Computed properties of Zr3ScIr6In4 (Pm)

Zr3ScIr6In4 was derived from Sc2Ir3Sn2 (R3m; itself a constructed crystal) by replacing Sn by In, then replacing 75% of the Sc by Zr in an ordered pattern.

We optimised the atoms and lattice with plane-wave r2SCAN, keeping the symmetry. We then ran the hybrid HSE06 on the result. For comparison we relaxed it with PBEsol and the machine-learned potential MACE-MPA-0.

Computing times, on virtual CPUs of a shared Intel Xeon server
Method | k-points | One run
r2SCAN | 7×5×5 | 3.2 min on 6 CPUs
PBEsol | 7×5×5 | 4.2 min on 2 CPUs
HSE06 | 7×5×5 | 4.7 min on 16 CPUs
MACE-MPA-0 | n/a | under 1 s on 1 CPU
One run is the wall time to compute the 14-atom cell from scratch, at fixed geometry with those k-points, plus any analysis of its bands, orbitals and charges, which differs between methods.

HSE06 tends to make a metal's bands too wide and its moments too large, so a GGA is often nearer to measurement. The density of states is a broadened average over interpolated bands, and can be 20% or more from the value at the Fermi level itself.

The crystal is monoclinic (Pm). Its primitive cell in extended XYZ format, in Å:
14
Lattice="-4.5599 0 0 0 -2.6249 7.3146 0 7.8882 0.0049" pbc="T T T"
Zr 0 5.263 7.31
Zr -2.28 3.943 0.012
Zr -2.28 -1.311 3.86
Sc 0 2.634 3.884
In 0 5.248 1.803
In -2.28 1.325 1.803
In 0 0.024 5.634
In -2.28 3.93 5.627
Ir 0 5.273 4.611
Ir -2.28 1.31 4.61
Ir -2.28 6.576 1.055
Ir 0 2.622 1.062
Ir 0 0.004 2.79
Ir -2.28 3.944 2.823

Property | r2SCAN | HSE06 | PBEsol | MACE-MPA-0
Formation energy (eV/atom) | −0.731 | n/a | −0.598 | −0.615
Volume per atom (Å³) | 18.80 | n/a | 18.45 | 19.02
Density of states within 0.4 eV of E_F (states/eV per atom) | 0.55 | 0.47 | 0.57 | n/a

It has no band gap in r2SCAN, and the states at the Fermi level are mainly In p, Zr d and Ir d. It has none in HSE06 either.